Relaxed structures: Cmm2 V2MoO8(010) on Pnma SrV2O6(101)

4 cells of V2MoO8(010) on 1 of SrV2O6(101), with [100] along [010]; the film is strained by −0.2% and −1.1% in the plane and +0.0% along its normal. The learned potential PET-MAD placed the film on the substrate, for up to three pairs of terminations. DFT then relaxed up to 6 Å on each side of the interface, with the rest of the substrate held and the rest of the film rigid, and the same atoms of each slab alone.

The interface (12 Mo, 168 O, 12 Sr and 48 V atoms), relaxed in r2SCAN+rVV10:
240
Lattice="3.6458 0 0 0 15.8284 0 0 0 64.8" pbc="T T F"
O 2.736 6.302 6.891
O 2.735 8.999 7.334
O 2.734 1.391 7.585
Sr 2.729 3.742 7.621
V 2.733 7.486 8.015
O 0.908 4.739 8.615
O 0.91 7.485 8.618
O 2.735 14.71 8.553
Sr 0.91 10.283 8.736
O 2.735 12.021 8.704
V 2.732 1.047 9.212
O 0.91 0.642 9.607
V 2.734 13.46 9.579
O 2.736 2.61 9.82
O 2.734 6.326 9.798
V 0.918 5.833 9.865
O 2.734 8.997 10.1
O 0.911 13.567 10.149
O 2.733 -0.001 11.066
O 0.915 10.915 11.144
O 0.909 4.864 11.207
O 0.911 7.534 11.482
V 2.734 8.147 11.518
V 0.914 0.154 11.578
O 2.735 12.904 11.58
V 0.914 12.399 11.781
O 0.911 1.621 12.344
Sr 2.734 3.457 12.49
O 2.734 6.34 12.588
O 0.911 14.772 12.739
O 2.734 9.212 12.762
V 0.911 6.275 13.146
O 0.911 12.187 13.461
O 0.911 4.715 13.802
Sr 2.734 13.776 14.344
O 2.734 0.473 14.441
O 0.911 7.296 14.402
Sr 0.911 9.821 14.5
O 2.734 3.054 15.042
O 2.734 11.41 15.383
V 2.734 1.494 15.698
O 2.734 8.825 16.104
O 0.911 14.385 16.082
O 0.911 1.429 16.256
Sr 0.911 4.312 16.354
O 2.734 6.148 16.5
V 2.734 11.173 17.059
O 2.734 0.242 17.319
V 2.734 7.615 17.258
O 0.911 10.65 17.264
V 0.911 15.491 17.307
O 2.734 3.014 17.725
O 2.734 12.648 17.726
O 0.911 7.773 17.816
O 2.734 9.924 18.682
O 0.911 5.05 18.771
O 0.911 14.683 18.772
O 0.911 1.627 19.178
V 2.734 2.206 19.19
O 2.734 7.048 19.234
V 0.911 10.083 19.239
V 0.911 6.525 19.438
O 0.911 11.55 19.997
Sr 2.734 13.386 20.143
O 2.734 0.441 20.241
O 2.734 3.313 20.416
O 0.911 8.872 20.393
V 0.911 0.376 20.799
O 0.911 6.287 21.114
O 0.911 14.644 21.455
Sr 2.734 7.877 21.997
O 0.911 1.397 22.056
O 2.734 10.402 22.095
Sr 0.911 3.922 22.154
O 2.734 12.983 22.695
O 2.734 5.511 23.036
V 2.734 11.423 23.352
O 0.911 8.485 23.735
O 2.734 2.926 23.758
O 0.911 11.358 23.909
Sr 0.911 14.241 24.008
O 2.726 0.304 24.339
V 2.74 5.34 24.725
O 0.917 4.783 24.913
V 2.723 1.816 24.991
V 0.914 9.544 25.002
O 2.737 10.175 24.99
O 2.738 12.965 25.263
O 2.74 6.78 25.401
O 0.898 1.959 25.581
O 2.742 4.043 26.306
O 0.914 8.723 26.44
O 0.924 11.331 26.549
V 2.753 11.892 26.549
V 0.922 4.219 26.858
O 0.913 15.283 26.97
O 2.713 1.318 27.086
V 0.794 1.038 27.419
O 0.922 5.649 27.676
O 2.744 10.143 27.768
O 2.767 12.837 27.84
O 0.93 3.047 28.018
V 0.981 10.142 28.204
Sr 2.748 7.065 28.625
Sr 2.622 14.78 29.099
O 0.823 0.73 29.17
O 0.928 8.736 29.195
O 0.91 11.355 29.293
O 0.96 6.384 30.44
O 0.801 13.851 30.419
O 2.786 4.562 30.547
O 2.682 0.71 30.949
V 0.73 4.832 31.032
O 2.741 8.292 30.975
O 2.649 12.07 30.997
V 1.04 1.182 31.075
O 1.018 2.793 31.077
V 0.618 12.306 31.065
V 0.753 8.63 31.253
O 0.83 10.223 31.49
O 0.768 4.932 32.729
O 0.82 0.669 32.786
O 0.816 12.617 32.814
O 0.901 8.096 32.945
O 0.775 10.477 34.498
O 0.748 2.611 34.638
O 2.576 4.475 34.572
O 2.607 0.53 34.701
Mo 0.7 0.894 34.658
Mo 0.702 4.851 34.717
Mo 0.685 8.784 34.682
O 2.668 12.381 34.727
Mo 0.926 12.783 34.664
O 0.851 14.49 34.7
O 2.599 8.446 34.767
O 0.72 6.528 34.873
O 0.827 0.608 36.554
O 0.827 4.565 36.554
O 0.827 8.522 36.554
O 0.827 12.479 36.554
V 0.819 0.987 38.284
O 0.831 2.558 38.277
V 0.819 4.944 38.284
O 0.831 6.515 38.277
V 0.819 8.901 38.284
O 0.831 10.472 38.277
V 0.819 12.858 38.284
O 0.831 14.429 38.277
O 2.653 0.654 38.694
O 2.653 4.611 38.694
O 2.653 8.568 38.694
O 2.653 12.525 38.694
O 0.831 0.657 40.273
O 0.831 4.614 40.273
O 0.831 8.571 40.273
O 0.831 12.528 40.273
V 2.648 0.991 40.673
O 2.655 2.562 40.681
V 2.648 4.949 40.673
O 2.655 6.519 40.681
V 2.648 8.906 40.673
O 2.655 10.476 40.681
V 2.648 12.863 40.673
O 2.655 14.433 40.681
O 2.649 0.609 42.409
O 2.649 4.566 42.409
O 2.649 8.523 42.409
O 2.649 12.481 42.409
O 0.865 0.532 44.286
Mo 2.754 0.92 44.279
O 2.703 2.608 44.281
O 0.865 4.489 44.286
Mo 2.754 4.877 44.279
O 2.703 6.565 44.281
O 0.865 8.447 44.286
Mo 2.754 8.834 44.279
O 2.703 10.522 44.281
O 0.865 12.404 44.286
Mo 2.754 12.791 44.279
O 2.703 14.479 44.281
O 2.65 0.608 46.157
O 2.65 4.565 46.157
O 2.65 8.522 46.157
O 2.65 12.479 46.157
V 2.642 0.987 47.887
O 2.654 2.558 47.88
V 2.642 4.944 47.887
O 2.654 6.515 47.88
V 2.642 8.901 47.887
O 2.654 10.472 47.88
V 2.642 12.858 47.887
O 2.654 14.429 47.88
O 0.831 0.654 48.296
O 0.831 4.611 48.296
O 0.831 8.568 48.296
O 0.831 12.525 48.296
O 2.654 0.657 49.876
O 2.654 4.614 49.876
O 2.654 8.571 49.876
O 2.654 12.528 49.876
V 0.825 0.991 50.276
O 0.832 2.562 50.283
V 0.825 4.949 50.276
O 0.832 6.519 50.283
V 0.825 8.906 50.276
O 0.832 10.476 50.283
V 0.825 12.863 50.276
O 0.832 14.433 50.283
O 0.826 0.609 52.012
O 0.826 4.566 52.012
O 0.826 8.523 52.012
O 0.826 12.481 52.012
O 2.698 0.524 53.88
Mo 0.942 0.902 53.881
O 0.897 2.6 53.879
O 2.698 4.481 53.88
Mo 0.942 4.859 53.881
O 0.897 6.557 53.879
O 2.698 8.438 53.88
Mo 0.942 8.816 53.881
O 0.897 10.514 53.879
O 2.698 12.395 53.88
Mo 0.942 12.773 53.881
O 0.897 14.471 53.879
O 0.827 0.605 55.757
O 0.827 4.562 55.757
O 0.827 8.52 55.757
O 0.827 12.477 55.757
V 0.77 0.781 57.492
V 0.77 4.738 57.492
V 0.77 8.695 57.492
V 0.77 12.652 57.492
O 0.911 2.371 57.731
O 0.911 6.328 57.731
O 0.911 10.285 57.731
O 0.911 14.242 57.731
O 2.777 0.462 57.901
O 2.777 4.419 57.901
O 2.777 8.377 57.901
O 2.777 12.334 57.901

The strained slab of Cmm2 V2MoO8(010) alone (12 Mo, 96 O and 24 V atoms), relaxed in r2SCAN+rVV10:
132
Lattice="3.6458 0 0 0 15.8284 0 0 0 40.32" pbc="T T F"
O 2.767 0.433 6.525
O 2.67 4.38 6.529
O 2.535 8.348 6.524
O 2.631 12.293 6.528
O 0.873 2.355 6.723
O 0.757 6.309 6.702
O 0.784 10.27 6.723
O 0.897 14.223 6.701
V 0.644 4.719 6.948
V 1.011 12.633 6.948
V 0.746 0.763 6.95
V 0.911 8.677 6.95
O 0.828 0.576 8.691
O 0.746 4.557 8.691
O 0.829 8.49 8.691
O 0.91 12.472 8.691
O 0.76 2.575 10.543
O 0.896 10.489 10.543
O 2.59 0.505 10.583
Mo 0.684 0.874 10.562
O 2.663 4.449 10.582
Mo 0.936 4.83 10.559
O 0.889 6.533 10.554
O 2.712 8.42 10.583
Mo 0.973 8.788 10.562
O 2.639 12.363 10.582
Mo 0.72 12.745 10.559
O 0.767 14.448 10.555
O 0.828 0.601 12.433
O 0.828 4.558 12.433
O 0.828 8.515 12.433
O 0.828 12.472 12.433
V 0.82 0.98 14.163
O 0.832 2.551 14.157
V 0.82 4.937 14.163
O 0.832 6.508 14.157
V 0.82 8.894 14.163
O 0.832 10.465 14.157
V 0.82 12.851 14.163
O 0.832 14.422 14.157
O 2.654 0.647 14.573
O 2.654 4.604 14.573
O 2.654 8.561 14.573
O 2.654 12.518 14.573
O 0.831 0.65 16.153
O 0.831 4.607 16.153
O 0.831 8.564 16.153
O 0.831 12.521 16.153
V 2.648 0.985 16.553
O 2.656 2.555 16.56
V 2.648 4.942 16.553
O 2.656 6.512 16.56
V 2.648 8.899 16.553
O 2.656 10.47 16.56
V 2.648 12.856 16.553
O 2.656 14.427 16.56
O 2.649 0.602 18.289
O 2.649 4.559 18.289
O 2.649 8.517 18.289
O 2.649 12.474 18.289
O 0.865 0.526 20.166
Mo 2.755 0.913 20.159
O 2.704 2.601 20.161
O 0.865 4.483 20.166
Mo 2.755 4.87 20.159
O 2.704 6.558 20.161
O 0.865 8.44 20.166
Mo 2.755 8.827 20.159
O 2.704 10.515 20.161
O 0.865 12.397 20.166
Mo 2.755 12.785 20.159
O 2.704 14.472 20.161
O 2.651 0.601 22.036
O 2.651 4.558 22.036
O 2.651 8.515 22.036
O 2.651 12.472 22.036
V 2.643 0.98 23.766
O 2.655 2.551 23.759
V 2.643 4.937 23.766
O 2.655 6.508 23.759
V 2.643 8.894 23.766
O 2.655 10.465 23.759
V 2.643 12.851 23.766
O 2.655 14.422 23.759
O 0.831 0.647 24.176
O 0.831 4.604 24.176
O 0.831 8.561 24.176
O 0.831 12.518 24.176
O 2.654 0.65 25.756
O 2.654 4.607 25.756
O 2.654 8.564 25.756
O 2.654 12.521 25.756
V 0.826 0.985 26.156
O 0.833 2.555 26.163
V 0.826 4.942 26.156
O 0.833 6.512 26.163
V 0.826 8.899 26.156
O 0.833 10.47 26.163
V 0.826 12.856 26.156
O 0.833 14.427 26.163
O 0.826 0.602 27.891
O 0.826 4.559 27.891
O 0.826 8.517 27.891
O 0.826 12.474 27.891
O 2.698 0.517 29.759
Mo 0.942 0.895 29.76
O 0.898 2.593 29.758
O 2.698 4.474 29.759
Mo 0.942 4.852 29.76
O 0.898 6.55 29.758
O 2.698 8.431 29.759
Mo 0.942 8.809 29.76
O 0.898 10.507 29.758
O 2.698 12.388 29.759
Mo 0.942 12.766 29.76
O 0.898 14.464 29.758
O 0.827 0.599 31.636
O 0.827 4.556 31.636
O 0.827 8.513 31.636
O 0.827 12.47 31.636
V 0.77 0.774 33.371
V 0.77 4.731 33.371
V 0.77 8.688 33.371
V 0.77 12.645 33.371
O 0.911 2.364 33.611
O 0.911 6.321 33.611
O 0.911 10.278 33.611
O 0.911 14.235 33.611
O 2.778 0.456 33.78
O 2.778 4.413 33.78
O 2.778 8.37 33.78
O 2.778 12.327 33.78
